Relaxed structures: P-3m1 Ti2O(01-11) on Pm-3m SrTiO3(110)

4 cells of Ti2O(01-11) on 3 of SrTiO3(110), with [10-1-1] along [1-11]; the film is strained by +5.0% and −4.2% in the plane and −0.2% along its normal. The learned potential PET-MAD placed the film on the substrate, for up to three pairs of terminations. DFT then relaxed up to 6 Å on each side of the interface, with the rest of the substrate held and the rest of the film rigid, and the same atoms of each slab alone.

The interface (87 O, 21 Sr and 69 Ti atoms), relaxed in r2SCAN+rVV10:
177
Lattice="3.902 5.5182 0 -7.804 5.5182 0 0 0 44.8" pbc="T T F"
O -5.85 4.438 6.519
O -1.948 4.438 6.519
O 1.954 4.438 6.519
O 0.002 2.602 7.425
O -3.9 8.12 7.425
O 0.002 8.12 7.425
Ti -1.95 3.034 7.548
Ti 1.952 3.034 7.548
Ti -1.95 8.552 7.548
Sr 0.002 0.075 7.601
Sr -3.901 5.593 7.601
Sr 0.001 5.593 7.601
O -5.852 6.721 8.838
O -1.95 6.721 8.838
O 1.952 6.721 8.838
O -1.952 3.964 9.098
O 1.951 3.964 9.098
O -1.952 9.482 9.098
O -3.902 5.501 10.333
O 0 5.502 10.333
Ti -5.851 5.583 10.325
Ti -1.949 5.583 10.325
Ti 1.953 5.583 10.325
O -3.902 11.02 10.333
Sr -3.901 2.793 10.371
Sr 0.001 2.793 10.371
Sr -3.901 8.312 10.371
O -1.951 1.38 11.718
O -5.853 4.139 11.718
O -1.951 4.139 11.718
O 1.951 4.139 11.718
O -5.853 6.898 11.718
O -1.951 6.898 11.718
Sr 0 0 13.097
O -3.902 2.759 13.097
Ti -1.951 2.759 13.097
O 0 2.759 13.097
Ti 1.951 2.759 13.097
Sr -3.902 5.518 13.097
Sr 0 5.518 13.097
O -3.902 8.277 13.097
Ti -1.951 8.277 13.097
O -1.951 1.38 14.477
O -5.853 4.139 14.477
O -1.951 4.139 14.477
O 1.951 4.139 14.477
O -5.853 6.898 14.477
O -1.951 6.898 14.477
O 0 0 15.857
Sr -3.902 2.759 15.857
Sr 0 2.759 15.857
Ti -5.853 5.518 15.857
O -3.902 5.518 15.857
Ti -1.951 5.518 15.857
O 0 5.518 15.857
Ti 1.951 5.518 15.857
Sr -3.902 8.277 15.857
O -1.951 1.38 17.236
O -5.853 4.139 17.236
O -1.951 4.139 17.236
O 1.951 4.139 17.236
O -5.853 6.898 17.236
O -1.951 6.898 17.236
Sr 0 0 18.616
O -3.902 2.759 18.616
Ti -1.951 2.759 18.616
O 0 2.759 18.616
Ti 1.951 2.759 18.616
Sr -3.902 5.518 18.616
Sr 0 5.518 18.616
O -3.902 8.277 18.616
Ti -1.951 8.277 18.616
O -2.005 4.197 19.993
O -1.914 1.384 20.067
O 1.945 4.125 20.052
O -5.794 4.163 20.073
O -5.892 6.923 20.116
O -1.952 6.964 20.09
Sr -3.867 2.763 21.267
Sr -0.019 2.785 21.262
Ti -1.949 5.512 21.35
Sr -3.937 8.278 21.253
Ti -5.852 5.523 21.394
O -0.004 5.517 21.385
Ti 1.947 5.515 21.382
O -3.904 5.7 21.509
O -3.899 10.877 21.458
O -2.031 4.082 22.68
O -1.921 1.375 22.85
O -5.605 4.099 22.915
O 1.846 4.03 22.964
O -6.086 6.784 23.048
O -1.799 6.866 23.008
Sr -3.948 10.62 23.939
Sr 0.116 5.596 23.971
Sr -3.908 5.707 24.043
Ti -1.757 2.875 24.104
Ti 1.207 2.642 24.238
Ti -1.712 8.255 24.194
O -3.47 8.261 24.715
O -3.697 2.65 24.804
O -0.39 1.769 25.118
O -1.641 4.548 25.267
O 1.026 3.887 25.783
O -5.984 4.809 25.756
Ti -0.792 3.28 26.721
Ti 0.187 0.697 26.833
Ti -1.892 5.861 26.801
Ti 0.062 7.901 26.801
Ti -2.876 8.712 26.754
O -4.584 9.912 26.883
O -3.77 6.887 26.988
O -1.875 1.548 27.095
Ti -5.642 8.118 27.122
O -3.035 4.181 27.194
Ti -4.875 5.237 27.222
Ti 1.236 5.223 27.195
Ti -4.482 9.852 29.044
Ti -1.554 1.588 29.125
Ti -2.546 4.295 29.14
Ti -3.507 7.079 29.111
O -4.509 5.233 29.236
O 1.35 5.283 29.235
O -5.45 8.006 29.216
O 0.35 7.986 29.2
Ti 0.389 3.426 29.286
Ti -0.624 6.176 29.271
Ti -1.592 8.905 29.31
Ti -6.454 6.213 29.354
Ti 1.64 5.306 31.339
Ti -5.189 8.075 31.335
Ti -3.247 2.545 31.354
O 0.668 3.47 31.44
Ti -4.217 5.306 31.351
O -0.304 6.221 31.433
O -1.284 8.984 31.437
O -6.158 6.223 31.464
Ti -0.3 1.603 31.553
Ti -1.276 4.362 31.553
Ti -2.251 7.121 31.553
Ti -3.227 9.88 31.553
Ti -4.871 3.57 33.583
Ti 0.982 3.569 33.583
Ti -5.846 6.329 33.583
Ti 0.007 6.329 33.583
O -0.002 1.743 33.693
O -0.978 4.502 33.693
O -1.953 7.261 33.693
O -2.929 10.021 33.693
Ti -1.95 2.645 33.782
Ti -2.925 5.404 33.782
Ti 2.928 5.404 33.782
Ti -3.901 8.163 33.782
Ti 0.267 1.81 35.811
Ti -0.709 4.569 35.811
Ti -1.684 7.328 35.811
Ti -2.66 10.088 35.811
O -1.642 2.713 35.886
O -2.617 5.472 35.886
O 3.236 5.472 35.886
O -3.593 8.231 35.886
Ti -3.568 3.604 36.026
Ti 2.285 3.604 36.026
Ti -4.543 6.363 36.026
Ti 1.31 6.363 36.026
Ti -1.528 2.713 37.945
Ti -2.503 5.472 37.945
Ti 3.35 5.472 37.945
Ti -3.479 8.231 37.945
Ti -5.253 4.567 38.151
Ti 0.6 4.567 38.151
Ti -6.228 7.326 38.151
Ti -0.375 7.326 38.151
O -3.423 3.629 38.321
O 2.43 3.629 38.321
O -4.399 6.388 38.321
O 1.454 6.388 38.321

The strained slab of P-3m1 Ti2O(01-11) alone (24 O and 48 Ti atoms), relaxed in r2SCAN+rVV10:
72
Lattice="3.902 5.5182 0 -7.804 5.5182 0 0 0 25.6" pbc="T T F"
O -1.767 1.619 7.043
O -2.743 4.378 7.043
O -3.718 7.137 7.043
O -4.694 9.897 7.043
Ti 0.073 0.725 7.199
Ti -0.902 3.484 7.199
Ti -1.878 6.243 7.199
Ti -2.853 9.002 7.199
Ti -4.585 5.276 7.411
Ti 1.268 5.276 7.411
Ti -5.56 8.035 7.411
Ti 0.293 8.035 7.411
Ti -1.593 1.616 9.331
Ti -2.569 4.375 9.331
Ti -3.545 7.134 9.331
Ti -4.52 9.893 9.331
O -3.507 2.518 9.47
Ti 0.395 3.42 9.539
O -4.482 5.277 9.47
O 1.371 5.276 9.47
Ti -6.434 6.179 9.539
Ti -0.581 6.179 9.539
O -5.458 8.036 9.47
Ti -1.556 8.938 9.539
Ti -3.229 2.574 11.576
Ti -4.205 5.333 11.576
Ti 1.648 5.333 11.576
Ti -5.181 8.092 11.576
O 0.676 3.492 11.678
O -6.153 6.251 11.678
O -0.3 6.251 11.678
O -1.275 9.01 11.678
Ti -0.296 1.632 11.777
Ti -1.271 4.391 11.777
Ti -2.247 7.15 11.777
Ti -3.222 9.909 11.777
Ti -4.866 3.598 13.807
Ti 0.987 3.599 13.807
Ti -5.842 6.358 13.807
Ti 0.011 6.358 13.807
O 0.002 1.772 13.917
O -0.973 4.531 13.917
O -1.948 7.29 13.917
O -2.924 10.05 13.917
Ti -1.945 2.674 14.007
Ti -2.921 5.433 14.007
Ti 2.932 5.433 14.007
Ti -3.896 8.192 14.007
Ti 0.271 1.839 16.035
Ti -0.704 4.598 16.035
Ti -1.68 7.357 16.035
Ti -2.655 10.116 16.035
O -1.637 2.742 16.11
O -2.612 5.501 16.11
O 3.241 5.501 16.11
O -3.588 8.26 16.11
Ti -3.563 3.633 16.25
Ti 2.29 3.633 16.25
Ti -4.538 6.392 16.25
Ti 1.314 6.392 16.25
Ti -1.523 2.742 18.169
Ti -2.499 5.501 18.169
Ti 3.354 5.501 18.169
Ti -3.474 8.26 18.169
Ti -5.248 4.596 18.375
Ti 0.605 4.596 18.375
Ti -6.224 7.355 18.375
Ti -0.371 7.355 18.375
O -3.419 3.658 18.545
O 2.434 3.658 18.545
O -4.394 6.417 18.545
O 1.459 6.417 18.545
